Relaxed surfaces of SmRh3 (Pm-3m)

Miller indices refer to the conventional cell with roughly a = 4.1 Å. A slab's termination, or an adsorbate's site, needn't be the most stable one. Unless it was free, the lattice is the bulk crystal's, which may come from another functional.

A (111) slab (12 Rh and 4 Sm atoms), relaxed in r2SCAN:
16
Lattice="5.7337 0 0 2.8668 4.9655 0 0 0 22.4823" pbc="T T F"
Sm 0 0 7.529
Rh 2.867 0.007 7.882
Rh 1.44 2.479 7.882
Rh 4.294 2.479 7.882
Rh 1.376 0.794 10.028
Rh 4.358 0.794 10.028
Rh 2.867 3.377 10.028
Sm 5.734 3.31 10.19
Sm 2.867 1.655 12.293
Rh 5.734 1.588 12.454
Rh 4.242 4.171 12.454
Rh 7.225 4.171 12.454
Rh 4.307 2.486 14.6
Rh 7.161 2.486 14.6
Rh 5.734 4.958 14.6
Sm 0 0 14.953

A (111) slab with H2O added as an adsorbate (2 H, 1 O, 36 Rh and 12 Sm atoms), relaxed in r2SCAN with the first 24 atoms held:
51
Lattice="8.6005 4.9655 0 0 9.931 0 0 0 22.4823" pbc="T T F"
Sm 0 0 6.279
Sm 2.867 4.966 6.279
Sm 5.734 9.931 6.279
Rh 1.44 2.479 6.632
Rh 4.294 2.479 6.632
Rh 0 4.973 6.632
Rh 5.734 4.973 6.632
Rh 1.427 7.445 6.632
Rh 4.307 7.445 6.632
Rh 7.161 7.445 6.632
Rh 2.867 9.938 6.632
Rh 7.173 12.41 6.632
Rh 1.376 0.794 8.778
Rh 2.867 3.377 8.778
Rh 1.491 5.76 8.778
Rh 4.242 5.76 8.778
Rh 7.225 5.76 8.778
Rh 0 8.343 8.778
Rh 5.734 8.343 8.778
Rh 4.358 10.725 8.778
Rh 7.109 10.725 8.778
Sm 0 3.31 8.94
Sm 5.734 3.31 8.94
Sm 2.867 8.276 8.94
Sm 0 6.626 11.038
Sm 5.737 6.624 11.041
Sm 2.871 11.587 11.04
Rh 0.004 1.576 11.203
Rh 1.502 4.183 11.214
Rh 4.239 4.179 11.213
Rh 7.222 4.17 11.206
Rh 2.868 6.546 11.207
Rh 1.383 9.133 11.211
Rh 4.357 9.135 11.208
Rh 7.116 9.135 11.212
Rh 5.738 11.512 11.202
Rh 1.387 2.471 13.329
Rh 1.458 7.432 13.349
Rh 4.277 7.448 13.346
Rh 4.322 12.409 13.344
Rh 0.009 4.986 13.354
Rh 5.729 4.972 13.353
Rh 7.181 7.439 13.359
Rh 2.869 9.953 13.369
Rh 7.147 12.407 13.353
Sm 0.002 9.897 13.705
Sm 5.735 9.907 13.708
Sm 2.875 4.945 13.812
H 2.55 2.963 15.812
H 1.281 3.807 15.9
O 2.244 3.866 16.023

A (111) slab with NH3 added as an adsorbate (3 H, 1 N, 36 Rh and 12 Sm atoms), relaxed in r2SCAN with the first 24 atoms held:
52
Lattice="8.6005 4.9655 0 0 9.931 0 0 0 22.4823" pbc="T T F"
Sm 0 0 6.279
Sm 2.867 4.966 6.279
Sm 5.734 9.931 6.279
Rh 1.44 2.479 6.632
Rh 4.294 2.479 6.632
Rh 0 4.973 6.632
Rh 5.734 4.973 6.632
Rh 1.427 7.445 6.632
Rh 4.307 7.445 6.632
Rh 7.161 7.445 6.632
Rh 2.867 9.938 6.632
Rh 7.173 12.41 6.632
Rh 1.376 0.794 8.778
Rh 2.867 3.377 8.778
Rh 1.491 5.76 8.778
Rh 4.242 5.76 8.778
Rh 7.225 5.76 8.778
Rh 0 8.343 8.778
Rh 5.734 8.343 8.778
Rh 4.358 10.725 8.778
Rh 7.109 10.725 8.778
Sm 0 3.31 8.94
Sm 5.734 3.31 8.94
Sm 2.867 8.276 8.94
Sm 2.87 1.656 11.044
Sm 0.001 6.617 11.044
Sm 5.732 6.622 11.042
Rh 0.002 1.579 11.21
Rh 1.489 4.168 11.206
Rh 4.243 4.173 11.205
Rh 2.866 6.558 11.207
Rh 1.372 9.139 11.205
Rh 4.354 9.136 11.207
Rh 7.108 9.136 11.205
Rh 5.735 11.522 11.206
Rh 7.234 14.106 11.21
Rh 5.727 4.956 13.347
Rh 7.173 7.459 13.347
Rh 1.425 2.479 13.353
Rh 4.302 2.49 13.362
Rh 4.305 7.446 13.366
Rh 1.437 7.462 13.352
Rh 2.857 9.921 13.352
Rh 8.595 9.926 13.362
Rh 7.166 12.423 13.353
Sm 2.859 4.97 13.692
Sm 5.725 9.936 13.692
Sm 8.597 4.968 13.809
H 7.111 5.825 16.197
N 7.988 5.319 16.304
H 0.015 0.94 16.843
H 7.794 14.413 16.843

A (111) slab with NH3 added as an adsorbate (3 H, 1 N, 36 Rh and 12 Sm atoms), relaxed in r2SCAN with the first 24 atoms held:
52
Lattice="8.6005 4.9655 0 0 9.931 0 0 0 22.4823" pbc="T T F"
Sm 0 0 6.279
Sm 2.867 4.966 6.279
Sm 5.734 9.931 6.279
Rh 1.44 2.479 6.632
Rh 4.294 2.479 6.632
Rh 0 4.973 6.632
Rh 5.734 4.973 6.632
Rh 1.427 7.445 6.632
Rh 4.307 7.445 6.632
Rh 7.161 7.445 6.632
Rh 2.867 9.938 6.632
Rh 7.173 12.41 6.632
Rh 1.376 0.794 8.778
Rh 2.867 3.377 8.778
Rh 1.491 5.76 8.778
Rh 4.242 5.76 8.778
Rh 7.225 5.76 8.778
Rh 0 8.343 8.778
Rh 5.734 8.343 8.778
Rh 4.358 10.725 8.778
Rh 7.109 10.725 8.778
Sm 0 3.31 8.94
Sm 5.734 3.31 8.94
Sm 2.867 8.276 8.94
Sm 0.006 6.621 11.041
Sm 5.736 6.618 11.041
Sm 2.85 1.667 11.119
Rh 0.008 1.622 11.211
Rh 1.464 4.145 11.215
Rh 4.243 4.172 11.181
Rh 7.207 4.168 11.187
Rh 2.861 6.57 11.186
Rh 1.377 9.139 11.182
Rh 4.365 9.145 11.193
Rh 7.114 9.134 11.208
Rh 5.734 11.509 11.19
Rh 4.305 7.46 13.35
Rh 5.728 4.97 13.367
Rh 1.434 7.453 13.367
Rh 7.118 7.459 13.368
Rh 2.916 9.852 13.36
Rh 8.569 9.981 13.374
Rh 4.409 12.422 13.359
Rh 7.162 12.404 13.352
Rh 1.304 2.545 13.506
Sm 2.865 4.976 13.59
Sm 8.591 14.889 13.591
Sm 5.747 9.923 13.724
N 1.617 2.404 15.682
H 2.621 2.426 15.84
H 1.282 1.556 16.128
H 1.168 3.186 16.15
